Relaxed point defects in BaBi2O6 (P-31m)

Each is one defect in a periodic cell, named by the atoms that it adds and removes. Nearby atoms may have rearranged, and its site needn't be the most stable one. Unless it was free, the lattice is the bulk crystal's, which may come from another functional.

One O vacancy (Ba6Bi12O35), loosely relaxed in r2SCAN:
53
Lattice="8.4089 4.8549 0 0 9.7098 0 0 0 11.5613" pbc="T T T"
Ba 2.784 4.854 0.02
O 4.981 4.849 1.623
O 4.572 7.873 1.642
O 1.717 2.913 1.658
O 7.367 6.682 1.681
O 1.706 6.767 1.651
O 7.784 9.704 1.674
O 4.563 11.533 1.681
O 7.372 12.735 1.676
Bi 5.604 6.478 2.843
Bi 0.012 3.224 2.883
Bi 0.013 6.477 2.882
Bi 2.821 8.153 2.91
Bi 5.624 12.949 2.852
Bi 2.833 11.301 2.963
O 3.858 3.051 4.036
O 3.844 6.7 4.016
O 1.046 1.87 4.131
O 0.674 4.847 4.078
O 6.257 4.864 4.057
O 1.056 7.82 4.126
O 6.663 7.862 4.052
O 6.67 11.563 4.062
O 3.497 9.726 4.252
Ba 2.782 4.881 5.765
Ba 5.682 9.707 5.786
Ba 8.402 14.552 5.767
O 4.944 4.855 7.436
O 1.739 3.017 7.5
O 1.732 6.705 7.508
O 7.336 6.721 7.463
O 4.525 7.887 7.48
O 2.098 9.709 7.525
O 7.752 9.712 7.502
O 4.526 11.533 7.481
O 7.336 12.699 7.464
Bi 5.593 3.233 8.642
Bi 5.589 6.477 8.642
Bi 2.793 1.618 8.696
Bi 0.002 3.232 8.691
Bi 2.797 8.095 8.703
Bi 8.403 11.335 8.698
O 6.249 4.855 9.84
O 1.058 1.843 9.899
O 3.867 3.024 9.859
O 0.622 4.855 9.916
O 3.866 6.683 9.863
O 6.677 7.814 9.883
O 1.057 7.869 9.901
O 3.461 9.713 9.914
O 6.67 11.602 9.889
Ba 8.253 4.863 11.495
Ba 5.698 9.708 11.551

One O vacancy (Ba6Bi12O35, charge -2), loosely relaxed in r2SCAN:
53
Lattice="8.4089 4.8549 0 0 9.7098 0 0 0 11.5613" pbc="T T T"
Ba 5.718 9.722 0.027
Ba 2.816 4.84 0.082
O 5.089 4.846 1.541
O 4.693 7.815 1.544
O 4.675 11.592 1.589
O 1.647 3.164 1.702
O 1.652 6.511 1.693
O 7.46 12.782 1.735
O 7.467 6.629 1.755
O 7.583 9.707 1.85
Bi 5.625 6.475 2.806
Bi 2.805 8.162 2.799
Bi 5.636 12.947 2.82
Bi 2.806 11.275 2.877
Bi 0.011 3.246 2.969
Bi 0.014 6.464 2.955
O 3.836 6.668 3.918
O 3.856 3.062 3.961
O 6.232 4.86 4.054
O 6.642 7.81 4.101
O 6.656 11.617 4.111
O 1.054 1.948 4.22
O 0.558 4.86 4.234
O 1.063 7.779 4.174
O 3.5 9.703 4.285
Ba 2.8 4.884 5.637
Ba 0.03 9.699 5.669
Ba 5.627 9.711 5.673
O 4.928 4.854 7.413
O 1.748 3.042 7.503
O 1.743 6.678 7.51
O 7.343 6.707 7.454
O 4.52 7.9 7.466
O 2.071 9.707 7.527
O 7.702 9.711 7.518
O 4.527 11.516 7.469
O 7.351 12.721 7.455
Bi 5.591 3.23 8.611
Bi 5.584 6.481 8.615
Bi 2.787 1.617 8.685
Bi 2.792 8.095 8.695
Bi 8.406 8.087 8.68
Bi 8.401 11.334 8.687
O 3.866 3.028 9.834
O 6.243 4.855 9.808
O 3.859 6.674 9.839
O 1.049 1.831 9.888
O 0.611 4.855 9.917
O 6.677 7.795 9.879
O 1.048 7.881 9.893
O 3.468 9.713 9.905
O 6.666 11.613 9.875
Ba 8.189 4.869 11.529

One O vacancy (Ba6Bi12O35, charge -1, atomic moments summing to 0.9 μB), loosely relaxed in r2SCAN:
53
Lattice="8.4089 4.8549 0 0 9.7098 0 0 0 11.5613" pbc="T T T"
Ba 5.714 9.689 0.023
Ba 2.812 4.876 0.06
O 4.653 11.592 1.549
O 5.06 4.866 1.569
O 1.678 3.16 1.68
O 1.701 6.673 1.723
O 7.428 6.685 1.715
O 4.621 7.841 1.656
O 7.442 12.791 1.734
O 7.669 9.738 1.786
Bi 5.649 6.456 2.845
Bi 2.776 11.243 2.77
Bi 5.607 12.93 2.808
Bi 0.028 3.265 2.938
Bi 0 6.492 2.949
Bi 2.855 8.078 2.999
O 3.826 2.983 3.925
O 3.896 6.598 4.048
O 6.255 4.824 4.052
O 6.664 7.831 4.092
O 6.635 11.585 4.082
O 1.065 1.933 4.154
O 0.593 4.883 4.191
O 1.044 7.795 4.21
O 3.488 9.691 4.289
Ba 0.021 0.042 5.709
Ba 2.793 4.757 5.692
Ba 5.662 9.723 5.726
O 4.933 4.85 7.428
O 1.731 3.003 7.515
O 1.752 6.664 7.512
O 7.339 6.713 7.469
O 4.53 7.905 7.476
O 2.08 9.705 7.535
O 7.725 9.698 7.516
O 4.512 11.529 7.472
O 7.344 12.706 7.455
Bi 5.582 6.479 8.624
Bi 5.592 12.933 8.625
Bi 2.796 8.088 8.692
Bi 8.407 8.082 8.703
Bi 2.791 11.317 8.708
Bi 8.404 11.327 8.683
O 3.864 3.03 9.843
O 6.242 4.851 9.818
O 1.055 1.831 9.909
O 0.618 4.855 9.919
O 3.869 6.687 9.854
O 6.677 7.79 9.89
O 1.052 7.87 9.887
O 3.467 9.702 9.913
O 6.669 11.595 9.874
Ba 8.202 4.865 11.518

One O vacancy (Ba12Bi24O71, charge +2), relaxed in r2SCAN:
107
Lattice="11.2119 0 -5.7806 -5.606 9.7098 -5.7806 5.606 9.7098 5.7806" pbc="T T T"
Bi 2.801 8.103 -8.648
Bi 2.803 11.312 -8.647
Bi 8.485 7.846 -8.517
Bi 8.486 11.565 -8.516
O 8.963 9.705 -7.705
O 6.349 4.887 -7.587
O 6.389 14.522 -7.62
O 9.501 2.978 -7.491
O 3.895 6.7 -7.491
O 6.682 7.851 -7.493
O 3.505 9.708 -7.459
O 6.686 11.566 -7.49
O 3.901 12.72 -7.495
O 9.493 16.437 -7.486
O 9.603 6.6 -7.359
O 1.086 7.865 -7.442
O -2.134 9.701 -7.397
O 1.094 11.556 -7.435
O 9.6 12.81 -7.354
Ba 8.359 4.732 -5.762
Ba 0.079 9.706 -5.763
Ba 5.606 9.708 -5.753
Ba 8.358 14.675 -5.755
O 10.578 4.834 -4.181
O 10.584 14.572 -4.179
O 10.143 1.81 -4.106
O 7.342 2.955 -4.077
O 4.989 4.826 -4.101
O 1.784 6.726 -4.122
O 7.383 6.683 -4.123
O 4.591 7.84 -4.107
O 10.174 7.861 -4.148
O 2.202 9.706 -4.096
O 7.788 9.699 -4.141
O 10.181 11.54 -4.139
O 4.588 11.566 -4.105
O 1.78 12.684 -4.118
O 7.377 12.709 -4.13
O 4.993 14.58 -4.103
O 7.344 16.452 -4.074
O 10.142 17.597 -4.105
O -1.077 7.847 -4.006
O -1.068 11.557 -3.995
Bi 11.185 3.231 -2.965
Bi 11.242 6.462 -2.975
Bi 11.238 12.945 -2.963
Bi 11.18 16.178 -2.959
Bi 2.831 1.598 -2.852
Bi 5.618 3.217 -2.869
Bi 0.125 6.422 -2.876
Bi 5.659 6.448 -2.909
Bi 2.878 8.094 -2.901
Bi 8.448 8.08 -2.933
Bi 2.875 11.317 -2.897
Bi 8.445 11.32 -2.935
Bi 0.125 12.989 -2.867
Bi 5.66 12.957 -2.911
Bi 5.618 16.191 -2.869
Bi 2.828 17.803 -2.851
O 9.532 6.673 -1.755
O 9.518 12.735 -1.757
O 1.077 1.816 -1.677
O 3.896 2.987 -1.657
O 0.761 4.807 -1.701
O 6.299 4.837 -1.688
O 3.916 6.689 -1.713
O 6.731 7.834 -1.715
O 12.305 7.824 -1.742
O 1.123 7.855 -1.705
O 3.525 9.705 -1.691
O 9.108 9.702 -1.733
O 14.65 9.705 -1.739
O 1.127 11.562 -1.694
O 6.729 11.571 -1.717
O 12.31 11.593 -1.731
O 3.915 12.727 -1.716
O 0.755 14.605 -1.691
O 6.303 14.571 -1.691
O 3.897 16.42 -1.656
O 1.07 17.598 -1.677
Ba 16.644 9.708 -0.121
Ba 2.873 4.858 -0.016
Ba 8.445 4.891 -0.007
Ba 0.058 9.701 -0.015
Ba 5.692 9.703 -0.017
Ba 11.235 9.701 -0.021
Ba 2.872 14.549 -0.015
Ba 8.448 14.519 -0.007
O 1.727 2.824 1.603
O 1.757 6.708 1.611
O 2.15 9.708 1.644
O 1.759 12.714 1.627
O 1.73 16.561 1.616
O 4.947 4.835 1.738
O 7.369 6.706 1.718
O 4.561 7.847 1.659
O 10.16 7.867 1.72
O 7.778 9.7 1.725
O 13.374 9.707 1.695
O 10.168 11.529 1.725
O 4.563 11.559 1.66
O 7.372 12.689 1.71
O 4.964 14.572 1.723
Bi 2.814 8.08 2.831
Bi 2.815 11.333 2.835
Bi 5.629 6.498 2.898
Bi 5.637 12.91 2.891

One interstitial Bi atom (Ba6Bi13O36, charge +1), loosely relaxed in r2SCAN:
55
Lattice="8.4089 4.8549 0 0 9.7098 0 0 0 11.5613" pbc="T T T"
Ba 2.716 4.475 0.084
Ba 8.078 5.147 0.074
Ba 5.999 9.869 0.084
Bi 2.793 8.122 0.458
O 5.05 4.97 1.453
O 4.398 11.662 1.453
O 7.354 12.599 1.466
O 1.575 2.803 1.645
O 7.209 6.982 1.645
O 8.026 9.719 1.649
O 4.471 8.026 1.834
O 2.055 9.617 1.849
O 1.875 6.732 1.866
Bi 5.603 3.268 2.634
Bi 2.824 1.666 2.881
Bi 5.587 6.477 2.877
Bi 8.373 11.367 2.894
Bi 8.404 8.108 2.987
Bi 2.796 8.121 3.706
O 3.825 3.309 3.766
O 6.511 4.791 3.77
O 6.452 11.433 3.784
O 1.127 1.924 4.169
O 0.555 4.898 4.178
O 6.677 7.798 4.162
O 4.094 6.406 4.282
O 0.676 7.802 4.32
O 3.638 10.121 4.279
Ba 2.749 4.659 5.79
Ba 8.213 5.019 5.787
Ba 5.82 9.818 5.791
O 4.948 4.911 7.439
O 4.484 11.582 7.448
O 7.347 12.703 7.447
O 1.746 6.664 7.527
O 4.564 7.941 7.514
O 2.05 9.741 7.525
O 1.692 2.998 7.572
O 7.311 6.778 7.57
O 7.779 9.725 7.575
Bi 5.593 3.259 8.606
Bi 2.792 8.114 8.605
Bi 2.793 1.62 8.722
Bi 5.565 6.505 8.716
Bi 8.407 11.371 8.728
Bi 8.397 8.115 8.791
O 3.898 3.007 9.847
O 6.214 4.856 9.846
O 3.803 6.753 9.939
O 1.107 7.915 9.944
O 3.458 9.674 9.944
O 6.659 11.639 9.86
O 1.122 1.927 10.008
O 0.557 4.912 10.017
O 6.673 7.794 10.004

One interstitial Bi atom (Ba6Bi13O36, charge +2, atomic moments summing to 0.8 μB), loosely relaxed in r2SCAN:
55
Lattice="8.4089 4.8549 0 0 9.7098 0 0 0 11.5613" pbc="T T T"
Ba 8.065 5.133 0.046
Ba 5.984 9.895 0.048
Ba 2.735 4.467 0.055
Bi 2.795 8.119 0.259
O 5.001 4.941 1.543
O 4.433 11.628 1.546
O 7.346 12.648 1.541
O 1.595 2.828 1.65
O 7.979 9.723 1.649
O 7.224 6.944 1.651
O 1.85 6.764 1.789
O 4.441 7.981 1.785
O 2.1 9.608 1.798
Bi 5.599 3.264 2.733
Bi 2.8 1.653 2.888
Bi 5.595 6.486 2.881
Bi 8.384 11.363 2.883
Bi 8.402 8.115 2.97
Bi 2.798 8.115 3.453
O 3.842 3.184 3.899
O 6.409 4.826 3.896
O 6.541 11.492 3.9
O 1.099 1.903 4.148
O 0.608 4.906 4.14
O 6.661 7.841 4.135
O 4.021 6.551 4.261
O 0.835 7.83 4.264
O 3.522 9.959 4.269
Ba 2.751 4.693 5.815
Ba 8.256 5.005 5.812
Ba 5.779 9.799 5.813
O 4.929 4.913 7.469
O 1.723 6.67 7.5
O 4.58 7.92 7.497
O 2.07 9.766 7.508
O 4.495 11.571 7.471
O 7.357 12.72 7.468
O 1.704 3.016 7.583
O 7.323 6.763 7.584
O 7.76 9.725 7.582
Bi 2.795 8.114 8.535
Bi 5.595 3.262 8.617
Bi 2.796 1.633 8.733
Bi 5.572 6.503 8.727
Bi 8.406 11.366 8.729
Bi 8.402 8.118 8.792
O 3.926 2.964 9.885
O 6.17 4.86 9.881
O 3.783 6.779 9.938
O 1.14 7.92 9.934
O 3.453 9.647 9.936
O 6.689 11.679 9.887
O 1.127 1.928 10.014
O 0.563 4.917 10.017
O 6.675 7.794 10.01

One Ba vacancy (Ba5Bi12O36, atomic moments summing to 1.7 μB), loosely relaxed in r2SCAN:
53
Lattice="8.4089 4.8549 0 0 9.7098 0 0 0 11.5613" pbc="T T T"
O 7.179 12.459 1.481
O 4.375 7.948 1.602
O 4.761 4.736 1.668
O 1.716 6.604 1.671
O 7.743 9.538 1.719
O 4.417 11.452 1.752
O 0.022 1.161 1.88
O 1.149 10.243 1.878
O 1.918 3.301 1.987
Bi 5.578 6.412 2.735
Bi 8.332 11.316 2.787
Bi 5.619 12.904 2.817
Bi 2.776 7.907 2.924
Bi 2.823 1.744 3.089
Bi 0.138 3.325 3.101
O 6.403 4.818 3.908
O 0.958 7.965 3.928
O 3.921 6.614 4.039
O 6.721 7.78 4.012
O 3.34 9.628 3.978
O 6.657 11.522 4.04
O 4.045 2.953 4.232
O 0.616 5.021 4.184
O 1.208 2.058 4.427
Ba 2.806 4.802 5.882
Ba 8.358 4.853 5.865
Ba 5.64 9.774 5.89
O 4.988 4.883 7.389
O 1.737 6.746 7.383
O 4.538 7.869 7.446
O 7.808 9.698 7.437
O 4.486 11.623 7.44
O 7.313 12.682 7.379
O 1.743 3.037 7.51
O 7.352 6.741 7.472
O 2.139 9.743 7.462
Bi 5.616 3.269 8.635
Bi 0.015 6.502 8.622
Bi 2.788 1.63 8.711
Bi 0.005 3.24 8.72
Bi 5.607 6.482 8.667
Bi 2.797 8.102 8.655
O 6.641 11.509 9.734
O 6.235 4.868 9.838
O 3.84 6.667 9.817
O 1.088 7.832 9.829
O 6.616 7.938 9.838
O 3.553 9.705 9.821
O 3.931 2.968 9.894
O 0.587 4.9 9.894
O 1.13 1.97 9.96
Ba 2.75 4.81 11.409
Ba 5.664 9.865 11.465

One Ba vacancy (Ba5Bi12O36, charge +2), loosely relaxed in r2SCAN:
53
Lattice="8.4089 4.8549 0 0 9.7098 0 0 0 11.5613" pbc="T T T"
Ba 2.727 4.883 0.009
Ba 5.649 9.672 0.051
O 7.285 6.817 1.61
O 7.836 9.727 1.58
O 7.314 12.673 1.604
O 1.765 2.992 1.693
O 1.768 6.777 1.687
O 4.812 4.881 1.796
O 4.487 7.903 1.794
O 4.496 11.533 1.779
Bi 8.38 8.117 2.83
Bi 8.385 11.343 2.811
Bi 5.685 3.282 2.863
Bi 5.683 6.468 2.898
Bi 2.849 1.857 3.046
Bi 2.852 7.878 3.071
O 3.304 9.727 3.914
O 0.709 4.878 3.992
O 6.411 4.867 4.044
O 1.063 1.9 4.102
O 1.067 7.824 4.115
O 6.689 7.905 4.097
O 6.703 11.578 4.074
O 4.005 3.067 4.22
O 3.992 6.647 4.236
Ba 0.019 9.698 5.812
Ba 5.633 9.811 5.764
Ba 2.709 4.84 5.872
O 4.388 8.011 7.402
O 1.724 2.992 7.525
O 1.708 6.732 7.545
O 7.323 6.675 7.498
O 7.734 9.633 7.494
O 4.495 11.6 7.514
O 7.346 12.671 7.491
O 4.979 4.901 7.641
O 2.031 9.77 7.6
Bi 5.499 6.708 8.505
Bi 0.006 3.189 8.736
Bi 2.699 8.161 8.748
Bi 8.373 11.246 8.689
Bi 5.627 12.88 8.7
Bi 2.793 1.66 8.778
O 3.864 6.716 9.828
O 3.922 3.069 9.941
O 0.62 4.826 9.926
O 6.61 7.817 9.865
O 3.509 9.721 9.909
O 6.633 11.439 9.862
O 1.087 1.908 9.992
O 1.001 7.768 10.002
O 8.279 14.322 10.024
O 7.094 4.457 10.352

One Ba vacancy (Ba5Bi12O36, charge +1, atomic moments summing to 0.8 μB), loosely relaxed in r2SCAN:
53
Lattice="8.4089 4.8549 0 0 9.7098 0 0 0 11.5613" pbc="T T T"
Ba 5.65 9.681 0.008
O 7.313 6.79 1.613
O 7.814 9.72 1.604
O 7.343 12.67 1.642
O 1.794 3.01 1.696
O 1.788 6.717 1.714
O 4.837 4.857 1.812
O 4.503 7.869 1.782
O 4.519 11.535 1.783
Bi 8.4 8.106 2.821
Bi 8.399 11.321 2.838
Bi 5.71 6.45 2.9
Bi 5.708 12.974 2.896
Bi 2.866 1.85 3.04
Bi 2.866 7.859 3.064
O 3.342 9.713 3.88
O 0.729 4.852 4.003
O 1.069 1.858 4.075
O 6.447 4.857 4.057
O 1.082 7.826 4.117
O 6.711 7.891 4.087
O 6.702 11.533 4.095
O 4.004 3.074 4.215
O 4.017 6.64 4.23
Ba 5.701 9.705 5.849
Ba 2.756 4.859 5.914
Ba 0.041 9.696 5.858
O 4.468 7.863 7.407
O 4.49 11.53 7.45
O 1.75 2.973 7.473
O 1.727 6.746 7.461
O 7.37 6.706 7.48
O 2.114 9.713 7.518
O 7.839 9.709 7.491
O 7.374 12.72 7.527
O 4.996 4.838 7.598
Bi 5.605 6.592 8.604
Bi 5.609 12.817 8.648
Bi 0.05 3.226 8.721
Bi 0.052 6.465 8.74
Bi 2.778 8.105 8.712
Bi 2.783 11.31 8.729
O 6.64 7.97 9.798
O 3.581 9.701 9.847
O 6.655 11.45 9.846
O 1.112 1.895 9.944
O 3.916 3.013 9.884
O 0.69 4.836 9.923
O 3.926 6.706 9.862
O 6.292 4.877 9.984
O 1.146 7.759 9.967
O 7.332 4.953 10.766
Ba 2.802 4.888 11.516

One Ba vacancy (Ba5Bi12O36, charge +3, atomic moments summing to 0.8 μB), loosely relaxed in r2SCAN:
53
Lattice="8.4089 4.8549 0 0 9.7098 0 0 0 11.5613" pbc="T T T"
Ba 2.739 4.852 0.024
Ba 5.622 9.701 0.083
O 7.275 6.792 1.578
O 7.827 9.717 1.561
O 7.302 12.663 1.596
O 1.751 2.944 1.656
O 1.754 6.767 1.669
O 4.82 4.859 1.763
O 4.475 7.886 1.765
O 4.477 11.546 1.752
Bi 8.375 8.099 2.788
Bi 8.374 11.327 2.798
Bi 5.671 6.453 2.863
Bi 5.674 12.972 2.858
Bi 2.844 1.851 3.036
Bi 2.842 7.869 3.047
O 3.296 9.717 3.895
O 0.698 4.855 3.973
O 6.386 4.856 4.031
O 1.06 1.906 4.091
O 1.062 7.8 4.11
O 6.703 7.859 4.069
O 6.687 11.55 4.059
O 3.986 3.076 4.208
O 3.99 6.649 4.218
Ba 0.002 0.021 5.735
Ba 5.631 9.708 5.658
Ba 2.675 4.862 5.817
O 4.394 7.942 7.381
O 4.392 11.482 7.393
O 1.685 3.009 7.529
O 7.335 6.674 7.535
O 7.66 9.702 7.535
O 7.338 12.759 7.537
O 1.683 6.713 7.574
O 1.924 9.713 7.62
O 5.01 4.863 7.718
Bi 5.523 6.702 8.546
Bi 5.519 12.733 8.546
Bi 2.707 1.611 8.734
Bi 2.734 8.132 8.726
Bi 8.388 8.109 8.742
Bi 8.356 11.299 8.729
O 3.893 3.022 9.845
O 3.888 6.715 9.849
O 0.596 4.871 9.947
O 6.613 7.845 9.893
O 3.503 9.724 9.869
O 6.607 11.588 9.897
O 1.066 1.957 10.019
O 1.052 7.776 10.034
O 0.268 9.591 10.421
O 7.49 4.728 10.609

One Ba vacancy (Ba5Bi12O36, charge +4), loosely relaxed in r2SCAN:
53
Lattice="8.4089 4.8549 0 0 9.7098 0 0 0 11.5613" pbc="T T T"
Ba 5.708 9.697 0.024
O 7.811 13.64 0.16
O 7.36 12.562 1.292
O 7.294 6.908 1.462
O 7.955 9.764 1.525
O 1.801 2.976 1.649
O 4.868 4.926 1.588
O 1.828 6.845 1.655
O 4.499 7.977 1.735
O 4.5 11.581 1.683
Bi 5.648 3.341 2.701
Bi 5.707 6.51 2.743
Bi 0.01 3.245 2.764
Bi 0.112 6.449 2.8
Bi 2.881 1.883 3.027
Bi 2.917 7.925 3.063
O 6.546 4.866 3.783
O 6.717 11.608 3.794
O 3.37 9.768 3.909
O 0.708 4.845 4.003
O 6.728 7.866 4.011
O 1.086 1.891 4.054
O 4.044 3.159 4.128
O 4.049 6.613 4.143
O 1.106 7.835 4.104
Ba 5.682 9.739 5.65
Ba 8.366 4.94 5.752
Ba 2.659 4.904 5.859
O 4.279 8.004 7.35
O 7.242 6.773 7.42
O 4.301 11.468 7.374
O 7.247 12.71 7.444
O 1.617 3.027 7.488
O 7.624 9.719 7.511
O 4.983 4.907 7.585
O 1.606 6.752 7.736
O 1.802 9.721 7.702
Bi 5.45 6.744 8.457
Bi 5.425 12.782 8.46
Bi 8.326 8.106 8.727
Bi 8.215 11.305 8.74
Bi 2.623 1.656 8.754
Bi 2.698 8.2 8.793
O 3.821 3.133 9.764
O 3.839 6.722 9.809
O 6.529 7.839 9.831
O 3.475 9.786 9.906
O 6.502 11.709 9.886
O 1.008 2.011 10.009
O 0.382 4.897 9.994
O 0.997 7.712 10.229
O 0.626 8.74 11.408
Ba 2.633 4.875 11.49

One Bi vacancy (Ba6Bi11O36, charge -3), loosely relaxed in r2SCAN:
53
Lattice="8.4089 4.8549 0 0 9.7098 0 0 0 11.5613" pbc="T T T"
Ba 5.702 9.562 0.144
Ba 2.757 4.766 0.177
Ba 8.396 5.022 0.179
O 6.932 7.015 0.88
O 1.869 2.697 1.358
O 4.175 7.684 1.395
O 5.097 4.782 1.452
O 4.63 11.441 1.79
O 7.476 12.377 1.782
O 1.923 9.56 1.878
O 1.722 6.279 2.145
Bi 5.739 6.622 2.443
O 7.043 9.511 2.43
Bi 5.68 12.975 2.805
Bi 2.707 1.679 2.889
Bi 2.813 8.02 2.968
Bi 8.351 11.137 3.333
O 6.511 8.549 3.365
O 6.64 5.082 3.624
O 3.908 3.266 3.901
O 4.22 6.749 3.986
O 3.628 9.692 3.979
O 1.209 7.766 4.319
O 1.424 1.897 4.438
O 6.654 11.969 4.379
O 0.197 5.055 4.897
Ba 0.055 0.09 5.593
Ba 2.648 4.765 5.595
Ba 5.782 9.714 5.635
O 4.937 4.823 7.4
O 7.347 6.749 7.381
O 4.533 7.887 7.437
O 1.781 3.054 7.523
O 2.111 9.691 7.513
O 4.57 11.509 7.466
O 7.406 12.724 7.509
O 1.765 6.638 7.565
O 7.716 9.728 7.574
Bi 5.608 6.458 8.582
Bi 5.633 12.936 8.637
Bi 0.01 3.229 8.672
Bi 2.824 8.077 8.698
Bi 2.825 11.312 8.672
Bi 0.012 6.48 8.751
O 1.048 1.785 9.823
O 3.878 3.033 9.825
O 6.345 4.863 9.77
O 3.894 6.642 9.821
O 6.641 7.874 9.764
O 1.094 7.876 9.935
O 3.532 9.705 9.877
O 6.651 11.553 9.901
O 0.63 4.83 9.956

One Bi vacancy (Ba6Bi11O36, charge -1), loosely relaxed in r2SCAN:
53
Lattice="8.4089 4.8549 0 0 9.7098 0 0 0 11.5613" pbc="T T T"
Ba 5.47 9.829 0.035
Ba 2.916 4.806 0.117
Ba 8.354 14.473 0.079
O 7.491 7.002 1.449
O 1.347 2.772 1.465
O 5.3 4.989 1.511
O 4.262 11.8 1.519
O 7.315 12.293 1.535
O 1.741 6.698 1.749
O 4.691 7.91 1.704
O 2.128 9.694 1.725
O 0.053 3.15 1.89
Bi 5.608 12.946 2.727
Bi 2.929 8.109 2.88
Bi 2.668 1.677 3.001
Bi 5.816 6.541 2.953
Bi 0.072 6.578 3.107
O 6.567 4.727 3.838
O 3.909 3.208 3.913
O 3.875 6.559 3.952
O 3.712 9.749 3.953
O 6.558 11.546 4.01
O 0.516 4.951 4.12
O 1.125 8.091 4.083
O 6.689 7.528 4.442
O 1.452 2.017 4.545
Ba 2.583 4.636 5.679
Ba 8.339 5.205 5.725
Ba 5.806 9.594 5.706
O 4.884 4.88 7.481
O 1.722 6.63 7.535
O 4.529 7.902 7.536
O 2.052 9.703 7.524
O 4.48 11.538 7.465
O 7.338 12.714 7.478
O 1.651 3.021 7.61
O 7.307 6.748 7.625
O 7.731 9.676 7.603
Bi 5.572 3.232 8.622
Bi 2.759 1.605 8.701
Bi 5.544 6.479 8.736
Bi 2.763 8.077 8.671
Bi 8.379 11.333 8.723
Bi 8.365 8.094 8.875
O 3.862 2.98 9.883
O 6.214 4.831 9.887
O 3.792 6.681 9.912
O 1.035 7.887 9.892
O 3.444 9.69 9.894
O 6.625 11.578 9.885
O 1.046 1.796 9.974
O 0.624 4.892 10.027
O 6.574 7.882 9.988

One Bi vacancy (Ba6Bi11O36, charge +1, atomic moments summing to 1.7 μB), loosely relaxed in r2SCAN:
53
Lattice="8.4089 4.8549 0 0 9.7098 0 0 0 11.5613" pbc="T T T"
O 8.13 8.996 1.172
O 7.388 6.844 1.401
O 0.022 2.911 1.552
O 5.153 4.926 1.635
O 2.215 9.672 1.564
O 1.961 6.652 1.728
O 4.47 11.696 1.657
O 7.375 12.431 1.671
O 4.775 8.065 1.845
Bi 2.685 1.774 2.797
Bi 5.685 6.512 2.9
Bi 2.837 8.165 2.869
Bi 5.684 12.93 2.893
Bi 0.077 6.296 2.964
O 6.558 4.929 3.946
O 3.942 3.201 4.043
O 4.023 6.837 4.14
O 1.129 7.78 4.076
O 3.249 9.878 4.084
O 6.666 11.612 4.182
O 8.09 8.29 4.281
O 6.803 7.77 4.464
O 0.646 2.614 4.641
Ba 0.09 9.571 5.809
Ba 5.373 9.878 5.783
Ba 3.01 4.897 5.851
O 1.745 6.784 7.353
O 4.592 7.836 7.407
O 7.769 9.709 7.419
O 2.253 9.777 7.426
O 1.816 3.068 7.519
O 5.005 4.876 7.507
O 7.457 6.641 7.532
O 4.555 11.644 7.525
O 7.353 12.743 7.484
Bi 0.049 6.47 8.599
Bi 2.859 8.109 8.589
Bi 2.829 1.655 8.73
Bi 0.048 3.264 8.675
Bi 5.652 3.271 8.732
Bi 5.679 6.516 8.669
O 0.774 4.894 9.818
O 3.912 6.74 9.82
O 1.145 7.843 9.789
O 6.679 7.981 9.823
O 3.505 9.698 9.838
O 1.09 1.869 9.92
O 6.267 4.906 9.929
O 6.789 11.62 9.895
O 3.951 2.965 9.972
Ba 2.975 4.995 11.485
Ba 0.034 9.435 11.546
Ba 5.516 9.87 11.528

One Bi vacancy (Ba6Bi11O36, charge +3), loosely relaxed in r2SCAN:
53
Lattice="8.4089 4.8549 0 0 9.7098 0 0 0 11.5613" pbc="T T T"
O 7.856 7.556 0.881
O 0.78 3.703 1.479
O 4.919 4.925 1.637
O 1.763 6.969 1.568
O 4.62 8.125 1.702
O 7.211 12.551 1.651
O 4.235 11.752 1.801
O 7.62 6.714 1.856
O 1.835 9.991 1.959
O 0.999 3.34 2.714
Bi 5.535 6.543 2.752
Bi 5.565 3.288 2.91
Bi 2.733 8.258 2.871
Bi 8.379 11.236 2.875
Bi 2.665 1.791 3.217
O 6.339 5.042 3.968
O 4.002 6.982 4.075
O 1.133 7.662 4.122
O 3.829 3.279 4.182
O 3.397 9.789 4.178
O 6.61 11.734 4.188
O 1.234 1.959 5.057
O 1.133 3.127 5.734
Ba 3.03 5.271 5.81
Ba 8.286 14.228 5.797
Ba 5.464 9.849 5.857
O 1.658 3.092 7.2
O 7.29 6.685 7.428
O 1.565 6.833 7.36
O 4.438 7.767 7.359
O 2.113 9.733 7.408
O 7.648 9.745 7.414
O 4.935 4.841 7.506
O 4.497 11.59 7.515
O 7.205 12.659 7.501
Bi 2.747 8.081 8.598
Bi 8.267 8.127 8.599
Bi 2.78 11.286 8.643
Bi 5.56 6.494 8.664
Bi 8.344 11.322 8.656
Bi 5.557 3.266 8.756
O 1.013 1.891 9.697
O 0.685 4.822 9.764
O 3.804 6.712 9.8
O 1.066 7.792 9.843
O 6.544 7.987 9.793
O 3.369 9.684 9.849
O 3.788 2.966 9.898
O 6.194 4.908 9.935
O 6.686 11.632 9.951
Ba 2.827 5.001 11.466
Ba 0.023 9.47 11.529
Ba 5.378 9.965 11.504
